Relaxed surfaces of CuBe7Zn4 (R-3m)

Miller indices refer to the conventional cell with roughly a = 4.4 Å, c = 21.9 Å. A slab's termination, or an adsorbate's site, needn't be the most stable one. Unless it was free, the lattice is the bulk crystal's, which may come from another functional.

A (0001) slab (14 Be, 2 Cu and 8 Zn atoms), relaxed in r2SCAN with the first 12 atoms held:
24
Lattice="4.3911 0 0 -2.1955 3.8028 0 0 0 27.2943" pbc="T T F"
Zn 2.196 1.268 10.746
Be 0 0 11.187
Zn 0 2.535 11.628
Be 1.094 0.632 12.956
Be 3.297 0.632 12.956
Be 2.196 2.539 12.956
Zn 0 2.535 14.338
Cu 2.196 1.268 14.821
Zn 0 0 15.304
Be -1.094 1.903 16.685
Be 1.094 1.903 16.685
Be 0 3.799 16.685
Zn 0 0 7.207
Cu 0 2.535 7.521
Zn 2.196 1.268 7.924
Be 0 1.271 9.409
Be -1.095 3.167 9.409
Be 1.095 3.167 9.409
Zn 0 0 18.007
Be 0 2.535 18.441
Zn 2.196 1.268 19.034
Be 0 1.254 20.227
Be -1.11 3.176 20.227
Be 1.11 3.176 20.227

A (0001) slab with Cl added as an adsorbate (42 Be, 1 Cl, 6 Cu and 24 Zn atoms), relaxed in r2SCAN with the first 54 atoms held:
73
Lattice="0 7.6056 0 -6.5866 3.8028 0 0 0 27.2943" pbc="T T F"
Zn 0 0 5.957
Zn -2.196 3.803 5.957
Zn -4.391 7.606 5.957
Cu -4.391 2.535 6.271
Cu 0 2.535 6.271
Cu -2.196 6.338 6.271
Zn -2.196 1.268 6.674
Zn -4.391 5.07 6.674
Zn 0 5.07 6.674
Be 0 1.271 8.159
Be -5.486 3.167 8.159
Be -3.297 3.167 8.159
Be -1.095 3.167 8.159
Be -2.196 5.074 8.159
Be -5.492 6.97 8.159
Be -3.29 6.97 8.159
Be -1.101 6.97 8.159
Be -4.391 8.877 8.159
Zn -2.196 1.268 9.496
Zn -4.391 5.07 9.496
Zn 0 5.07 9.496
Be 0 0 9.937
Be -2.196 3.803 9.937
Be -4.391 7.606 9.937
Zn -4.391 2.535 10.378
Zn 0 2.535 10.378
Zn -2.196 6.338 10.378
Be -1.094 0.632 11.706
Be -2.196 2.539 11.706
Be -5.492 4.435 11.706
Be -3.29 4.435 11.706
Be -1.101 4.435 11.706
Be -4.391 6.342 11.706
Be 0 6.342 11.706
Be -5.486 8.237 11.706
Be -3.297 8.237 11.706
Zn -4.391 2.535 13.088
Zn 0 2.535 13.088
Zn -2.196 6.338 13.088
Cu -2.196 1.268 13.571
Cu -4.391 5.07 13.571
Cu 0 5.07 13.571
Zn 0 0 14.054
Zn -2.196 3.803 14.054
Zn -4.391 7.606 14.054
Be -3.297 1.903 15.435
Be -1.094 1.903 15.435
Be -4.391 3.799 15.435
Be 0 3.799 15.435
Be -5.492 5.706 15.435
Be -3.29 5.706 15.435
Be -1.101 5.706 15.435
Be -2.196 7.602 15.435
Be -5.486 9.509 15.435
Zn -6.563 3.816 16.727
Zn -2.196 3.775 16.727
Zn -4.415 7.619 16.727
Be -4.391 2.535 17.164
Be 0 2.535 17.164
Be -2.196 6.338 17.242
Zn -4.368 5.084 17.788
Zn -0.023 5.084 17.788
Zn -2.195 8.847 17.788
Be -3.276 3.114 18.945
Be -1.115 3.114 18.945
Be -5.45 3.211 18.945
Be -6.531 5.083 18.945
Be -5.527 7.014 18.945
Be -4.448 8.886 18.945
Be -2.196 5.003 19.032
Be -3.351 7.006 19.031
Be -1.039 7.005 19.03
Cl -2.195 6.337 20.675

A (0001) slab with Cl added as an adsorbate (42 Be, 1 Cl, 6 Cu and 24 Zn atoms), relaxed in r2SCAN with the first 54 atoms held:
73
Lattice="0 7.6056 0 -6.5866 3.8028 0 0 0 27.2943" pbc="T T F"
Zn 0 0 5.957
Zn -2.196 3.803 5.957
Zn -4.391 7.606 5.957
Cu -4.391 2.535 6.271
Cu 0 2.535 6.271
Cu -2.196 6.338 6.271
Zn -2.196 1.268 6.674
Zn -4.391 5.07 6.674
Zn 0 5.07 6.674
Be 0 1.271 8.159
Be -5.486 3.167 8.159
Be -3.297 3.167 8.159
Be -1.095 3.167 8.159
Be -2.196 5.074 8.159
Be -5.492 6.97 8.159
Be -3.29 6.97 8.159
Be -1.101 6.97 8.159
Be -4.391 8.877 8.159
Zn -2.196 1.268 9.496
Zn -4.391 5.07 9.496
Zn 0 5.07 9.496
Be 0 0 9.937
Be -2.196 3.803 9.937
Be -4.391 7.606 9.937
Zn -4.391 2.535 10.378
Zn 0 2.535 10.378
Zn -2.196 6.338 10.378
Be -1.094 0.632 11.706
Be -2.196 2.539 11.706
Be -5.492 4.435 11.706
Be -3.29 4.435 11.706
Be -1.101 4.435 11.706
Be -4.391 6.342 11.706
Be 0 6.342 11.706
Be -5.486 8.237 11.706
Be -3.297 8.237 11.706
Zn -4.391 2.535 13.088
Zn 0 2.535 13.088
Zn -2.196 6.338 13.088
Cu -2.196 1.268 13.571
Cu -4.391 5.07 13.571
Cu 0 5.07 13.571
Zn 0 0 14.054
Zn -2.196 3.803 14.054
Zn -4.391 7.606 14.054
Be -3.297 1.903 15.435
Be -1.094 1.903 15.435
Be -4.391 3.799 15.435
Be 0 3.799 15.435
Be -5.492 5.706 15.435
Be -3.29 5.706 15.435
Be -1.101 5.706 15.435
Be -2.196 7.602 15.435
Be -5.486 9.509 15.435
Zn 0 0 16.739
Zn -4.391 7.606 16.739
Zn -2.196 3.803 16.836
Be -6.572 6.33 17.175
Be -2.196 6.355 17.175
Be -4.406 10.132 17.175
Zn -2.196 1.285 17.774
Zn -4.376 5.062 17.774
Zn -0.015 5.062 17.774
Be -6.515 5.028 18.934
Be -5.416 6.931 18.934
Be -3.294 7.056 18.934
Be -1.097 7.056 18.934
Be -4.463 8.831 18.934
Be -5.562 10.733 18.934
Be -3.378 3.12 18.98
Be -1.013 3.12 18.98
Be -2.196 5.168 18.98
Cl -2.196 3.803 20.563

A (0001) slab with OH added as an adsorbate (42 Be, 6 Cu, 1 H, 1 O and 24 Zn atoms), relaxed in r2SCAN with the first 54 atoms held:
74
Lattice="0 7.6056 0 -6.5866 3.8028 0 0 0 27.2943" pbc="T T F"
Zn 0 0 5.957
Zn -2.196 3.803 5.957
Zn -4.391 7.606 5.957
Cu -4.391 2.535 6.271
Cu 0 2.535 6.271
Cu -2.196 6.338 6.271
Zn -2.196 1.268 6.674
Zn -4.391 5.07 6.674
Zn 0 5.07 6.674
Be 0 1.271 8.159
Be -5.486 3.167 8.159
Be -3.297 3.167 8.159
Be -1.095 3.167 8.159
Be -2.196 5.074 8.159
Be -5.492 6.97 8.159
Be -3.29 6.97 8.159
Be -1.101 6.97 8.159
Be -4.391 8.877 8.159
Zn -2.196 1.268 9.496
Zn -4.391 5.07 9.496
Zn 0 5.07 9.496
Be 0 0 9.937
Be -2.196 3.803 9.937
Be -4.391 7.606 9.937
Zn -4.391 2.535 10.378
Zn 0 2.535 10.378
Zn -2.196 6.338 10.378
Be -1.094 0.632 11.706
Be -2.196 2.539 11.706
Be -5.492 4.435 11.706
Be -3.29 4.435 11.706
Be -1.101 4.435 11.706
Be -4.391 6.342 11.706
Be 0 6.342 11.706
Be -5.486 8.237 11.706
Be -3.297 8.237 11.706
Zn -4.391 2.535 13.088
Zn 0 2.535 13.088
Zn -2.196 6.338 13.088
Cu -2.196 1.268 13.571
Cu -4.391 5.07 13.571
Cu 0 5.07 13.571
Zn 0 0 14.054
Zn -2.196 3.803 14.054
Zn -4.391 7.606 14.054
Be -3.297 1.903 15.435
Be -1.094 1.903 15.435
Be -4.391 3.799 15.435
Be 0 3.799 15.435
Be -5.492 5.706 15.435
Be -3.29 5.706 15.435
Be -1.101 5.706 15.435
Be -2.196 7.602 15.435
Be -5.486 9.509 15.435
Zn -0.021 0.012 16.732
Zn -2.174 3.815 16.732
Zn -4.391 7.581 16.732
Be -4.391 2.535 17.212
Be 0 2.535 17.173
Be -2.196 6.338 17.173
Zn -2.211 1.277 17.783
Zn -4.391 5.052 17.783
Zn -6.571 8.882 17.783
Be -0.05 1.278 18.964
Be -3.246 3.196 19.05
Be -1.064 3.207 18.964
Be -2.146 5.08 18.964
Be -5.473 6.924 18.964
Be -3.31 6.924 18.964
Be -1.131 7.01 18.964
Be -5.536 3.196 19.05
Be -4.391 8.819 19.05
O -4.391 2.535 20.09
H -4.391 2.536 21.055

A (0001) slab with OH added as an adsorbate (42 Be, 6 Cu, 1 H, 1 O and 24 Zn atoms), relaxed in r2SCAN with the first 54 atoms held:
74
Lattice="0 7.6056 0 -6.5866 3.8028 0 0 0 27.2943" pbc="T T F"
Zn 0 0 5.957
Zn -2.196 3.803 5.957
Zn -4.391 7.606 5.957
Cu -4.391 2.535 6.271
Cu 0 2.535 6.271
Cu -2.196 6.338 6.271
Zn -2.196 1.268 6.674
Zn -4.391 5.07 6.674
Zn 0 5.07 6.674
Be 0 1.271 8.159
Be -5.486 3.167 8.159
Be -3.297 3.167 8.159
Be -1.095 3.167 8.159
Be -2.196 5.074 8.159
Be -5.492 6.97 8.159
Be -3.29 6.97 8.159
Be -1.101 6.97 8.159
Be -4.391 8.877 8.159
Zn -2.196 1.268 9.496
Zn -4.391 5.07 9.496
Zn 0 5.07 9.496
Be 0 0 9.937
Be -2.196 3.803 9.937
Be -4.391 7.606 9.937
Zn -4.391 2.535 10.378
Zn 0 2.535 10.378
Zn -2.196 6.338 10.378
Be -1.094 0.632 11.706
Be -2.196 2.539 11.706
Be -5.492 4.435 11.706
Be -3.29 4.435 11.706
Be -1.101 4.435 11.706
Be -4.391 6.342 11.706
Be 0 6.342 11.706
Be -5.486 8.237 11.706
Be -3.297 8.237 11.706
Zn -4.391 2.535 13.088
Zn 0 2.535 13.088
Zn -2.196 6.338 13.088
Cu -2.196 1.268 13.571
Cu -4.391 5.07 13.571
Cu 0 5.07 13.571
Zn 0 0 14.054
Zn -2.196 3.803 14.054
Zn -4.391 7.606 14.054
Be -3.297 1.903 15.435
Be -1.094 1.903 15.435
Be -4.391 3.799 15.435
Be 0 3.799 15.435
Be -5.492 5.706 15.435
Be -3.29 5.706 15.435
Be -1.101 5.706 15.435
Be -2.196 7.602 15.435
Be -5.486 9.509 15.435
Zn 0 0 16.756
Zn -2.196 3.803 16.756
Zn -4.391 7.606 16.806
Be -6.574 6.345 17.183
Be -2.208 6.345 17.183
Be -4.391 10.127 17.183
Zn -4.391 5.079 17.768
Zn -6.579 8.869 17.768
Zn -2.203 8.869 17.768
Be -0.083 1.233 18.974
Be -1.17 3.114 18.974
Be -5.477 3.259 18.974
Be -3.305 3.259 18.974
Be -2.112 5.036 18.974
Be -5.606 6.904 19.042
Be -3.176 6.904 19.042
Be -1.026 6.917 18.974
Be -4.391 9.008 19.042
O -4.391 7.606 19.94
H -4.391 7.606 20.904
